Relaxed crystal structures

AgCuF3 (C2/c), relaxed in r2SCAN:
{"group": "C2/c", "cell": {"a": 9.42, "b": 5.779, "c": 5.711, "beta": 127.28}, "sites": [["Ag", "4e", 0, 0.2436, 0.25], ["Cu", "4c", 0.25, 0.25, 0], ["F", "4e", 0, 0.6548, 0.25], ["F", "8f", 0.2006, 0.0258, 0.1819]]}

CuZrF6 (P-1), relaxed in r2SCAN:
{"group": "P-1", "cell": {"a": 5.589, "b": 5.729, "c": 5.509, "alpha": 57.55, "beta": 56.89, "gamma": 54.89}, "sites": [["Cu", "1a", 0, 0, 0], ["Zr", "1h", 0.5, 0.5, 0.5], ["F", "2i", 0.7544, 0.1414, 0.3471], ["F", "2i", 0.3519, 0.7614, 0.1343], ["F", "2i", 0.141, 0.3823, 0.739]]}

ZrF4 (I4/mmm), relaxed in r2SCAN:
{"group": "I4/mmm", "cell": {"a": 4.149, "c": 7.863}, "sites": [["Zr", "2a", 0, 0, 0], ["F", "4c", 0, 0.5, 0], ["F", "4e", 0, 0, 0.2468]]}

CuSnF6 (P-1), relaxed in r2SCAN:
{"group": "P-1", "cell": {"a": 5.5, "b": 5.647, "c": 5.404, "alpha": 56.21, "beta": 55.54, "gamma": 53.56}, "sites": [["Cu", "1a", 0, 0, 0], ["Sn", "1h", 0.5, 0.5, 0.5], ["F", "2i", 0.7541, 0.1212, 0.3731], ["F", "2i", 0.3806, 0.7565, 0.1111], ["F", "2i", 0.1241, 0.4056, 0.7348]]}

Cu2MnSnTe4 (I-42m), relaxed in r2SCAN:
{"group": "I-42m", "cell": {"a": 6.178, "c": 12.316}, "sites": [["Mn", "2a", 0, 0, 0], ["Sn", "2b", 0, 0, 0.5], ["Cu", "4d", 0, 0.5, 0.25], ["Te", "8i", 0.2448, 0.2448, 0.1384]]}

Cu2MnSiTe4 (I-42m), relaxed in r2SCAN:
{"group": "I-42m", "cell": {"a": 6.075, "c": 11.814}, "sites": [["Mn", "2a", 0, 0, 0], ["Si", "2b", 0, 0, 0.5], ["Cu", "4d", 0, 0.5, 0.25], ["Te", "8i", 0.2637, 0.2637, 0.1311]]}

K4Cu3F8 (I4/mmm), relaxed in r2SCAN:
{"group": "I4/mmm", "cell": {"a": 8.631, "c": 6.722}, "sites": [["K", "8f", 0.25, 0.25, 0.25], ["Cu", "2a", 0, 0, 0], ["Cu", "4c", 0, 0.5, 0], ["F", "8i", 0.2204, 0, 0], ["F", "8j", 0.2119, 0.5, 0]]}

Cu3Mn2In3Te8 (C2), relaxed in r2SCAN:
{"group": "C2", "cell": {"a": 8.854, "b": 12.506, "c": 8.848, "beta": 89.97}, "sites": [["Mn", "2a", 0, -0.0164, 0], ["Mn", "2b", 0, 0.5, 0.5], ["In", "2b", 0, -0.0072, 0.5], ["Cu", "2a", 0, 0.4914, 0], ["Cu", "4c", 0.741, 0.2424, 0.2429], ["In", "4c", 0.2638, 0.242, 0.2375], ["Te", "4c", 0.9847, 0.1243, 0.2416], ["Te", "4c", 0.5178, 0.1107, 0.238], ["Te", "4c", 0.2614, 0.8722, 0.0175], ["Te", "4c", 0.2572, 0.8604, 0.4852]]}

GdYCu2Te4 (Cccm), relaxed in r2SCAN:
{"group": "Cccm", "cell": {"a": 8.99, "b": 12.107, "c": 8.632}, "sites": [["Y", "4a", 0, 0, 0.25], ["Gd", "4e", 0.25, 0.25, 0], ["Te", "8h", 0, 0.2615, 0.25], ["Te", "8l", 0.2419, -0.0012, 0], ["Cu", "8l", 0.5188, 0.1132, 0]]}

Cu2MnSiTe4 (Pmn21), relaxed in r2SCAN:
{"group": "Pmn2_1", "cell": {"a": 8.54, "b": 7.299, "c": 7.001}, "sites": [["Cu", "4b", 0.2517, 0.3272, 0.003], ["Mn", "2a", 0, 0.8441, -0.0028], ["Si", "2a", 0, 0.1712, 0.4973], ["Te", "2a", 0, 0.8394, 0.388], ["Te", "2a", 0, 0.1923, 0.8617], ["Te", "4b", 0.2384, 0.3417, 0.3699]]}
